Relaxed crystal structures

CuF2·2H2O (C2/m), relaxed in r2SCAN+rVV10:
{"group": "I2/m", "cell": {"a": 6.274, "b": 7.337, "c": 3.228, "beta": 102.76}, "sites": [["Cu", "2a", 0, 0, 0], ["O", "4g", 0, 0.2605, 0], ["F", "4i", 0.2354, 0, 0.7127], ["H", "8j", 0.1063, 0.3376, 0.8996]]}

CuH2F4 (P21/c), relaxed in r2SCAN+rVV10:
{"group": "P2_1/c", "cell": {"a": 5.331, "b": 4.562, "c": 5.483, "beta": 107.23}, "sites": [["Cu", "2a", 0, 0, 0], ["F", "4e", 0.1412, 0.2403, 0.7844], ["F", "4e", 0.6237, 0.2592, 0.9005], ["H", "4e", 0.4357, 0.2365, 0.8568]]}

CuH2F4 (P21/c), relaxed in r2SCAN+rVV10:
{"group": "P2_1/c", "cell": {"a": 6.392, "b": 4.167, "c": 5.328, "beta": 112.68}, "sites": [["Cu", "2a", 0, 0, 0], ["F", "4e", 0.1305, 0.318, 0.853], ["F", "4e", 0.407, 0.814, 0.1499], ["H", "4e", 0.4876, 1.0098, 0.2332]]}

Cu(OH)F (P21), relaxed in r2SCAN+rVV10:
{"group": "P2_1", "cell": {"a": 3.231, "b": 4.438, "c": 5.477, "beta": 115.44}, "sites": [["Cu", "2a", 0.0293, 0, 0.7671], ["O", "2a", 0.2901, 0.2374, 0.093], ["F", "2a", 0.7408, 0.7801, 0.4239], ["H", "2a", 0.4214, 0.0777, 0.2274]]}

Sr2CuO2F2 (I4/mmm), relaxed in r2SCAN+rVV10:
{"group": "I4/mmm", "cell": {"a": 3.941, "c": 12.752}, "sites": [["Cu", "2a", 0, 0, 0], ["Sr", "4e", 0, 0, 0.3656], ["O", "4c", 0, 0.5, 0], ["F", "4d", 0, 0.5, 0.25]]}

Cu(OH)F (Pc), relaxed in r2SCAN+rVV10:
{"group": "Pc", "cell": {"a": 3.215, "b": 4.933, "c": 5.193, "beta": 119.89}, "sites": [["Cu", "2a", 0, 0.2666, 0], ["O", "2a", 0.2087, 0.59, 0.2396], ["F", "2a", 0.8434, 0.9253, 0.7732], ["H", "2a", 0.0871, 0.7236, 0.079]]}
